Relaxed structures from a DFT study of interstitial Mg at the threading screw (c-type) dislocation in GaN (P63mc)

They can include metastable forms and reference structures, such as a clean host or a free molecule. Learned potentials proposed many of the starting structures, and made any amorphous part.

The defect in the dipole's cell (Ga336MgN336), relaxed in r2SCAN:
673
Lattice="17.5781 -19.2567 2.5678 20.6375 19.2567 -2.5087 0 0 10.3674" pbc="T T T"
N 15.409 13.278 -1.395
N 16.975 10.528 -1.34
N 23.315 10.566 -1.303
N 24.904 13.324 -1.289
N 20.143 10.553 -1.243
N 18.561 13.309 -1.186
N 21.732 13.323 -1.159
N 23.311 16.088 -0.987
Ga 13.748 8.7 -0.919
Ga 26.522 8.723 -0.885
N 20.146 16.079 -0.943
Ga 15.355 11.442 -0.801
Ga 15.337 5.952 -0.661
Ga 24.903 5.999 -0.679
Ga 16.94 8.701 -0.685
Ga 23.322 8.734 -0.667
Ga 24.928 11.473 -0.73
Ga 20.13 8.719 -0.599
Ga 18.539 11.458 -0.618
Ga 21.732 11.471 -0.596
Ga 16.949 14.204 -0.569
Ga 18.53 5.966 -0.512
Ga 21.718 5.982 -0.516
Ga 20.138 14.21 -0.457
Ga 23.331 14.218 -0.506
Ga 23.297 3.243 -0.361
Ga 16.936 3.216 -0.331
Ga 20.12 3.229 -0.286
N 4.265 3.242 -0.249
Ga 18.555 16.954 -0.235
Ga 21.728 16.961 -0.219
Ga 12.191 0.463 0.018
Ga 15.367 0.468 -0.012
Ga 18.536 0.471 -0.003
Ga 21.684 0.482 0
N 32.942 3.311 0.025
N 7.504 3.232 0.057
N 9.266 0.388 0.232
Ga 2.656 2.287 0.237
Ga 23.358 -2.274 0.358
Ga 5.841 2.286 0.354
Ga 34.523 2.255 0.42
N 28.283 -3.158 0.485
Ga 13.816 -2.284 0.479
N 31.238 5.948 0.504
N 9.056 5.952 0.5
Ga 26.552 -2.288 0.587
N 29.647 3.142 0.643
N 10.62 8.705 0.692
N 29.659 8.726 0.742
Ga 24.965 -5.036 0.772
N 8.95 -3.151 0.776
N 10.74 3.216 0.806
N 7.434 -5.932 0.922
Ga 12.24 -5.026 0.908
Ga 10.633 -2.245 0.937
Mg 29.755 0.764 0.866
Ga 9.055 2.385 0.872
Ga 7.401 5.033 0.872
Ga 32.958 5.137 0.884
N 28.049 5.966 0.93
Ga 31.446 2.785 0.963
N 12.219 5.948 0.969
N 13.79 8.7 1.036
Ga 10.65 -7.775 1.145
Ga 26.567 -7.784 1.074
N 31.473 -3.224 1.147
Ga 8.988 7.781 1.147
N 26.485 8.733 1.072
Ga 28.159 -4.995 1.177
N 15.395 11.435 1.153
N 24.902 11.496 1.226
N 5.824 -3.17 1.318
N 26.348 3.307 1.323
Ga 29.668 5.023 1.328
N 15.362 5.925 1.295
N 24.856 6.005 1.275
N 16.96 8.689 1.269
N 23.297 8.741 1.286
N 18.552 11.468 1.336
Ga 29.74 -7.79 1.443
Ga 9.065 -4.988 1.364
N 13.789 3.14 1.435
Ga 10.583 5.026 1.389
N 18.536 5.939 1.442
N 21.703 5.963 1.438
N 20.128 8.715 1.354
N 21.722 11.488 1.357
N 16.98 14.227 1.385
N 23.315 14.252 1.449
Ga 7.48 -7.776 1.501
N 34.566 -3.178 1.529
N 27.764 0.565 1.477
Ga 12.162 7.79 1.534
N 20.143 14.239 1.497
Ga 29.914 -2.246 1.64
N 16.95 3.171 1.625
N 23.259 3.21 1.594
Ga 28.114 7.809 1.551
Ga 13.754 10.54 1.643
Ga 31.36 -5.067 1.682
N 7.172 -0.377 1.663
N 20.115 3.189 1.669
Ga 26.524 10.568 1.719
N 18.56 16.997 1.72
N 21.726 17.002 1.736
Ga 5.882 -5.035 1.787
N 4.189 -0.395 1.808
Ga 26.471 5.132 1.831
Ga 15.341 7.786 1.837
Ga 15.375 13.25 1.842
Ga 7.405 -2.256 1.89
N 1.074 -0.413 1.858
N 33.138 -0.355 1.854
N 36.179 -0.414 1.926
N 15.394 0.397 1.943
N 24.838 0.43 1.923
Ga 13.745 5.03 1.866
Ga 24.909 7.842 1.851
Ga 16.951 10.527 1.892
Ga 23.327 10.572 1.929
Ga 24.933 13.318 1.94
N 12.242 0.291 1.973
N 18.552 0.422 1.952
N 21.706 0.433 1.955
Ga 27.777 2.308 1.979
Ga 18.536 7.795 1.995
Ga 21.725 7.816 1.999
Ga 20.136 10.553 1.988
Ga 18.546 13.29 2.043
Ga 12.221 2.221 2.051
Ga 16.936 5.046 2.094
Ga 23.305 5.079 2.078
Ga 21.736 13.306 2.072
Ga 4.264 -2.283 2.191
N 20.183 -2.328 2.248
Ga 32.967 -2.265 2.154
N 30.317 -0.472 2.185
N 2.645 2.352 2.193
Ga 20.124 5.058 2.157
Ga 23.333 16.055 2.242
N 15.44 -16.02 2.329
N 18.638 -16.018 2.259
N 16.999 -2.338 2.271
N 23.371 -2.329 2.315
Ga 8.81 0.344 2.307
Ga 15.364 2.29 2.314
Ga 24.833 2.326 2.259
N 5.82 2.379 2.303
Ga 20.138 16.041 2.287
N 13.826 -2.362 2.43
Ga 18.535 2.302 2.39
Ga 21.7 2.312 2.383
N 34.504 2.362 2.383
N 17.028 -13.28 2.512
N 20.228 -13.281 2.513
N 18.604 -5.072 2.478
N 21.797 -5.07 2.522
N 18.619 -10.545 2.608
N 17.015 -7.807 2.629
N 20.211 -7.808 2.612
N 15.411 -5.082 2.582
N 26.592 -2.334 2.554
Ga 26.49 -0.399 2.643
Ga 2.637 0.462 2.596
Ga 5.734 0.473 2.587
N 23.434 -13.289 2.69
N 13.851 -13.241 2.663
N 15.425 -10.534 2.689
N 21.821 -10.547 2.682
N 23.409 -7.806 2.749
N 24.991 -5.06 2.725
Ga 13.833 -0.46 2.749
Ga 16.98 -0.454 2.694
Ga 20.137 -0.448 2.692
Ga 23.29 -0.44 2.705
Ga 34.645 0.452 2.716
Ga 37.731 0.456 2.681
Ga 17.053 -16.975 2.816
N 13.812 -7.818 2.799
Ga 31.737 0.546 2.821
N 8.971 2.269 2.827
N 31.337 2.456 2.796
N 7.429 5.061 2.825
N 32.89 5.11 2.836
N 25.017 -10.555 2.912
N 12.204 -10.542 2.921
N 12.228 -5.094 2.86
N 10.676 -2.424 2.897
N 26.594 -7.811 3.028
Ga 18.598 -3.203 2.97
Ga 21.775 -3.197 2.998
Ga 4.223 3.215 2.979
Ga 15.456 -14.218 3.143
Ga 18.63 -14.218 3.067
Ga 21.807 -14.22 3.149
N 10.609 -7.776 3.103
N 28.176 -5.089 3.129
Ga 15.432 -3.212 3.063
Ga 10.716 -0.538 3.107
N 9.034 7.768 3.104
Ga 17.032 -11.463 3.244
Ga 20.211 -11.463 3.242
Ga 17.023 -5.957 3.201
Ga 20.199 -5.954 3.176
Ga 24.963 -3.168 3.153
Ga 15.439 -8.706 3.346
Ga 18.616 -8.709 3.257
Ga 21.796 -8.708 3.32
Ga 23.377 -5.947 3.301
N 9.011 -4.995 3.325
Ga 7.388 3.181 3.271
Ga 32.996 3.258 3.343
N 29.64 5.019 3.283
Ga 23.389 -11.468 3.401
Ga 13.857 -11.43 3.401
N 29.783 -7.798 3.4
Ga 13.849 -5.975 3.384
Ga 12.298 -3.243 3.363
N 10.629 4.972 3.35
Ga 24.97 -8.717 3.532
N 7.436 -7.758 3.459
N 12.204 7.754 3.491
N 28.072 7.789 3.508
Ga 12.239 -8.704 3.576
Ga 26.538 -5.965 3.591
N 31.428 -5.106 3.63
N 29.859 -2.584 3.554
N 13.791 10.531 3.599
Ga 10.651 -11.466 3.695
Ga 10.655 -5.937 3.729
N 5.85 -4.983 3.745
Ga 28.132 -3.262 3.69
Ga 8.984 5.928 3.725
Ga 31.296 5.944 3.719
N 26.491 10.561 3.675
N 7.434 -2.173 3.849
N 13.792 4.987 3.823
N 26.45 5.064 3.784
N 15.374 7.766 3.792
N 24.889 7.816 3.805
N 16.968 10.536 3.845
N 15.384 13.299 3.794
Ga 9.065 -8.697 3.907
Ga 28.148 -8.711 3.864
N 27.941 2.285 3.86
Ga 29.633 3.199 3.919
N 18.549 7.782 3.948
Ga 10.573 8.702 3.919
N 20.14 10.556 3.941
N 23.312 10.569 3.882
N 24.901 13.326 3.895
Ga 29.743 -5.961 4.024
Ga 9.082 -3.168 3.982
Ga 29.816 -0.677 4.007
N 12.238 2.175 3.997
Ga 10.566 3.14 3.999
N 16.958 5.014 4.048
N 23.292 5.048 4.031
N 21.72 7.801 3.952
Ga 29.704 8.716 3.972
N 18.553 13.314 3.997
N 21.727 13.327 4.026
Ga 7.481 -5.933 4.149
N 32.985 -2.253 4.105
N 4.265 -2.234 4.147
N 20.128 5.031 4.11
N 24.843 2.294 4.209
Ga 12.153 5.935 4.197
Ga 28.106 5.966 4.173
N 20.127 16.085 4.243
N 23.302 16.091 4.198
N 15.372 2.247 4.267
N 18.54 2.266 4.343
N 21.702 2.278 4.337
Ga 13.748 8.703 4.264
Ga 26.521 8.726 4.3
Ga 31.394 -3.32 4.392
Ga 15.346 11.453 4.383
Ga 5.904 -3.179 4.544
N 2.667 0.503 4.548
N 5.861 0.536 4.518
Ga 15.337 5.953 4.523
Ga 24.902 6.001 4.511
Ga 16.937 8.705 4.499
Ga 23.32 8.735 4.519
Ga 24.927 11.475 4.455
N 16.959 -0.493 4.647
N 20.131 -0.485 4.644
N 26.383 -0.477 4.631
N 37.709 0.496 4.635
Ga 26.455 3.272 4.588
Ga 20.129 8.722 4.586
Ga 18.535 11.461 4.566
Ga 21.729 11.474 4.589
Ga 16.939 14.207 4.612
Ga 34.527 -3.226 4.744
N 13.766 -0.512 4.705
N 23.279 -0.485 4.656
N 34.549 0.489 4.672
Ga 13.735 3.202 4.659
Ga 18.53 5.967 4.672
Ga 21.717 5.984 4.669
Ga 20.131 14.213 4.728
Ga 23.327 14.22 4.678
N 17.047 -16.912 4.773
Ga 28.028 0.446 4.848
N 31.391 0.466 4.75
Ga 23.294 3.248 4.832
N 18.583 -3.229 4.924
Ga 7.514 -0.406 4.903
N 4.266 3.243 4.935
Ga 16.938 3.216 4.853
Ga 20.121 3.228 4.9
N 18.624 -14.169 5.021
N 15.382 -3.235 5.019
N 21.782 -3.228 4.955
Ga 4.276 -0.452 5.045
Ga 18.526 16.952 4.954
Ga 21.715 16.962 4.966
N 15.432 -14.164 5.098
N 21.814 -14.165 5.102
N 20.201 -5.966 5.129
N 24.983 -3.23 5.115
Ga 1.086 -0.465 5.094
Ga 32.952 -0.508 5.144
N 10.464 -0.409 5.087
Ga 24.858 0.507 5.119
N 17.017 -11.434 5.198
N 20.215 -11.436 5.194
N 18.61 -8.7 5.209
N 16.999 -5.965 5.155
Ga 36.131 -0.48 5.17
Ga 12.193 0.463 5.202
Ga 15.371 0.468 5.172
Ga 18.546 0.472 5.181
Ga 21.711 0.482 5.182
N 7.504 3.231 5.242
N 15.408 -8.696 5.299
N 21.811 -8.706 5.273
N 13.791 -5.965 5.34
N 23.405 -5.97 5.256
N 12.161 -3.21 5.326
N 32.871 3.233 5.268
N 13.82 -11.423 5.355
N 23.414 -11.449 5.355
N 9.266 0.388 5.418
Ga 2.655 2.288 5.422
Ga 18.637 -16.043 5.489
N 12.199 -8.704 5.532
N 25.01 -8.722 5.488
Ga 16.994 -2.284 5.501
Ga 20.177 -2.28 5.477
Ga 23.358 -2.268 5.544
Ga 5.841 2.286 5.538
Ga 15.475 -16.041 5.555
N 26.603 -5.97 5.552
Ga 34.515 2.259 5.611
Ga 17.04 -13.289 5.744
Ga 20.212 -13.29 5.744
N 10.613 -11.467 5.651
N 10.589 -5.94 5.688
Ga 18.604 -5.033 5.709
N 28.209 -3.205 5.655
Ga 13.817 -2.284 5.662
Ga 26.534 -2.269 5.746
N 9.056 5.951 5.684
N 31.24 5.954 5.675
Ga 18.619 -10.538 5.84
N 28.196 -8.727 5.822
Ga 20.204 -7.786 5.844
Ga 15.42 -5.038 5.812
Ga 21.787 -5.031 5.752
Ga 13.876 -13.269 5.912
Ga 23.387 -13.3 5.918
Ga 15.441 -10.531 5.925
Ga 21.799 -10.541 5.912
N 9.022 -8.706 5.863
Ga 17.022 -7.785 5.862
Ga 31.306 2.206 5.863
N 29.623 3.18 5.862
N 10.62 8.703 5.875
N 29.661 8.721 5.928
Ga 13.833 -7.79 6.029
Ga 23.387 -7.789 5.978
N 29.787 -5.953 5.984
Ga 24.965 -5.026 5.952
N 8.948 -3.15 5.961
N 10.741 3.216 5.99
Ga 24.98 -10.554 6.141
Ga 12.243 -10.542 6.149
N 7.433 -5.931 6.106
Ga 12.24 -5.025 6.092
Ga 10.632 -2.245 6.121
Ga 9.056 2.385 6.056
Ga 7.401 5.033 6.056
Ga 32.896 5.036 6.068
N 28.076 5.947 6.128
N 12.22 5.947 6.153
N 13.792 8.698 6.22
Ga 10.65 -7.773 6.33
Ga 26.561 -7.79 6.257
N 31.39 -3.172 6.324
Ga 8.988 7.78 6.331
N 26.49 8.723 6.256
N 15.392 11.44 6.335
Ga 28.131 -5.019 6.362
N 24.904 11.492 6.41
Ga 9.064 -4.987 6.549
N 5.82 -3.168 6.502
N 26.47 3.177 6.527
Ga 29.723 4.998 6.517
N 15.365 5.923 6.479
N 24.893 5.959 6.463
N 16.961 8.689 6.452
N 20.134 8.709 6.539
N 23.31 8.724 6.472
N 18.555 11.465 6.519
N 21.727 11.482 6.542
Ga 29.738 -7.787 6.624
N 13.792 3.139 6.619
Ga 10.584 5.026 6.573
N 18.542 5.937 6.626
N 21.719 5.951 6.623
N 16.986 14.222 6.565
N 23.316 14.25 6.632
Ga 7.479 -7.774 6.686
N 34.532 -3.173 6.702
Ga 29.703 -2.253 6.655
Ga 12.163 7.789 6.717
Ga 28.118 7.792 6.734
N 20.145 14.238 6.681
N 7.168 -0.376 6.847
N 28.199 0.342 6.828
N 16.957 3.169 6.809
N 23.309 3.186 6.788
Ga 13.757 10.537 6.828
Ga 31.325 -5.037 6.866
N 20.132 3.183 6.854
Ga 26.525 10.56 6.903
N 18.558 16.996 6.906
N 21.726 17.001 6.919
Ga 5.88 -5.034 6.971
N 1.044 -0.411 7.047
N 4.178 -0.394 6.994
Ga 28.108 2.278 6.997
Ga 13.746 5.03 7.05
Ga 26.517 5.056 7.001
Ga 15.343 7.785 7.021
Ga 24.925 7.814 7.033
Ga 15.373 13.258 7.021
Ga 7.402 -2.256 7.074
N 32.919 -0.393 7.095
N 36.097 -0.413 7.123
N 15.399 0.396 7.127
N 18.565 0.42 7.135
N 21.739 0.426 7.136
N 24.92 0.41 7.08
Ga 16.951 10.528 7.074
Ga 23.333 10.562 7.111
Ga 24.934 13.315 7.123
N 29.486 -0.319 7.18
N 12.244 0.291 7.157
Ga 12.223 2.221 7.235
Ga 18.539 7.793 7.178
Ga 21.732 7.807 7.183
Ga 20.14 10.548 7.172
Ga 18.548 13.286 7.227
Ga 16.94 5.044 7.277
Ga 20.132 5.054 7.341
Ga 23.323 5.061 7.263
Ga 21.738 13.303 7.255
N 18.637 -16.017 7.443
Ga 4.258 -2.282 7.376
N 20.19 -2.328 7.432
Ga 32.913 -2.315 7.351
Ga 24.912 2.302 7.447
N 2.638 2.35 7.377
Ga 23.333 16.054 7.425
N 15.436 -16.019 7.511
N 17.003 -2.338 7.455
N 23.39 -2.332 7.503
Ga 8.808 0.343 7.492
Ga 15.368 2.289 7.497
N 5.817 2.378 7.487
Ga 20.138 16.042 7.47
N 13.828 -2.363 7.614
Ga 18.545 2.301 7.574
Ga 21.726 2.307 7.566
N 34.482 2.342 7.563
N 17.021 -13.282 7.698
N 20.226 -13.281 7.698
N 18.605 -5.072 7.662
N 21.8 -5.069 7.706
N 26.618 -2.401 7.721
N 18.616 -10.546 7.793
N 17.012 -7.811 7.814
N 20.211 -7.808 7.796
N 15.412 -5.082 7.765
Ga 26.48 -0.497 7.827
Ga 2.62 0.461 7.78
Ga 5.728 0.473 7.77
N 13.816 -13.279 7.863
N 23.434 -13.289 7.874
N 15.415 -10.546 7.876
N 21.819 -10.547 7.866
N 23.408 -7.809 7.932
N 24.993 -5.069 7.907
Ga 13.836 -0.46 7.933
Ga 16.987 -0.454 7.877
Ga 20.154 -0.448 7.873
Ga 23.327 -0.442 7.888
Ga 34.511 0.435 7.895
Ga 31.361 0.468 7.892
Ga 37.681 0.452 7.864
N 31.274 2.366 7.878
Ga 17.051 -16.973 8.001
N 13.811 -7.819 7.982
N 12.229 -5.095 8.044
N 8.97 2.269 8.011
N 7.428 5.06 8.008
N 32.865 5.079 8.019
N 25.017 -10.556 8.096
N 12.203 -10.543 8.104
N 10.677 -2.424 8.081
N 26.595 -7.813 8.213
Ga 15.434 -3.212 8.246
Ga 18.602 -3.202 8.154
Ga 21.784 -3.196 8.183
Ga 4.218 3.213 8.162
Ga 15.444 -14.221 8.33
Ga 18.627 -14.218 8.252
Ga 21.806 -14.219 8.333
N 10.61 -7.777 8.287
N 28.186 -5.104 8.321
Ga 10.716 -0.538 8.289
N 9.034 7.768 8.288
Ga 17.028 -11.465 8.429
Ga 20.21 -11.464 8.426
Ga 18.615 -8.71 8.441
Ga 17.023 -5.959 8.385
Ga 20.2 -5.953 8.359
Ga 24.977 -3.185 8.354
Ga 32.905 3.191 8.417
Ga 15.434 -8.714 8.53
Ga 21.795 -8.709 8.503
Ga 23.378 -5.951 8.484
N 9.011 -4.996 8.509
Ga 12.299 -3.244 8.547
Ga 7.386 3.181 8.454
N 10.628 4.972 8.534
N 29.648 4.998 8.482
Ga 13.841 -11.457 8.584
Ga 23.388 -11.469 8.585
N 7.437 -7.761 8.643
N 29.787 -7.804 8.581
Ga 13.85 -5.976 8.568
N 29.888 -2.547 8.602
Ga 24.97 -8.718 8.717
N 12.204 7.754 8.675
N 28.073 7.784 8.691
Ga 12.24 -8.707 8.76
Ga 26.539 -5.969 8.783
N 31.417 -5.088 8.815
N 13.793 10.528 8.784
Ga 10.655 -11.475 8.877
Ga 10.655 -5.938 8.912
N 5.85 -4.985 8.929
Ga 28.169 -3.286 8.882
Ga 8.983 5.928 8.908
Ga 31.294 5.932 8.902
N 26.492 10.558 8.858
Ga 28.15 -8.714 9.047
N 7.434 -2.174 9.033
N 27.951 2.28 8.956
Ga 29.697 3.141 9.049
N 13.791 4.987 9.006
N 26.448 5.057 8.952
N 15.375 7.765 8.976
N 24.891 7.812 8.985
Ga 9.065 -8.701 9.09
Ga 29.538 -0.778 9.145
N 18.551 7.78 9.131
N 21.721 7.798 9.136
Ga 10.573 8.702 9.103
Ga 29.752 -5.976 9.214
Ga 9.082 -3.169 9.165
N 12.237 2.175 9.18
Ga 10.564 3.139 9.182
N 16.958 5.014 9.231
N 23.293 5.043 9.215
Ga 29.704 8.712 9.152
Ga 7.481 -5.936 9.333
N 32.999 -2.286 9.292
N 4.265 -2.235 9.331
N 20.128 5.03 9.293
Ga 28.108 5.955 9.335
N 24.853 2.272 9.4
Ga 12.152 5.935 9.38
N 15.37 2.247 9.45
N 18.538 2.266 9.527
N 21.7 2.275 9.518
Ga 31.379 -3.295 9.575
Ga 5.904 -3.18 9.727
N 2.662 0.502 9.73
N 5.86 0.536 9.702
Ga 26.476 3.272 9.736
N 26.2 -0.604 9.759
N 16.952 -0.494 9.83
N 20.114 -0.488 9.824
N 23.233 -0.493 9.834
N 31.184 0.188 9.784
N 34.498 0.495 9.835
N 37.692 0.495 9.814
Ga 13.734 3.202 9.842
Ga 34.531 -3.236 9.938
N 13.764 -0.512 9.888
Ga 27.705 0.492 9.944
N 17.032 -16.916 9.956
N 18.581 -3.231 10.108
N 21.779 -3.233 10.138
Ga 7.513 -0.406 10.086
N 18.619 -14.173 10.205
N 15.38 -3.236 10.202
Ga 4.273 -0.452 10.227
N 15.424 -14.178 10.284
N 21.812 -14.166 10.286
N 16.998 -5.968 10.338
N 20.2 -5.968 10.313
N 24.988 -3.249 10.314
Ga 1.076 -0.463 10.272
Ga 32.875 -0.503 10.272
Ga 36.1 -0.473 10.339
N 10.464 -0.409 10.269
Ga 24.792 0.493 10.339
N 17.014 -11.439 10.382
N 20.213 -11.438 10.378
N 18.608 -8.703 10.393
N 23.404 -5.976 10.44
N 13.813 -11.436 10.536
N 23.414 -11.449 10.538
N 15.406 -8.702 10.483
N 21.811 -8.708 10.457
N 13.791 -5.967 10.524
N 12.161 -3.211 10.51
Ga 15.451 -16.058 10.739
Ga 18.626 -16.048 10.671
N 12.199 -8.708 10.717
N 25.014 -8.719 10.673
N 26.617 -5.959 10.741
Ga 16.993 -2.285 10.684
Ga 20.175 -2.282 10.66
N 10.612 -11.476 10.837
Ga 17.033 -13.297 10.926
Ga 20.209 -13.293 10.927
N 10.59 -5.942 10.871
Ga 18.603 -5.036 10.892
Ga 21.787 -5.035 10.935
Ga 18.616 -10.541 11.023
N 9.023 -8.708 11.047
N 28.199 -8.727 11.005
Ga 17.02 -7.788 11.044
Ga 20.203 -7.788 11.027
Ga 15.42 -5.039 10.996
Ga 13.856 -13.292 11.072
Ga 23.386 -13.3 11.101
Ga 15.435 -10.54 11.103
Ga 21.798 -10.543 11.096
Ga 13.832 -7.792 11.212
Ga 23.386 -7.792 11.162
N 29.802 -5.957 11.172
Ga 24.982 -10.553 11.325
Ga 12.242 -10.549 11.33
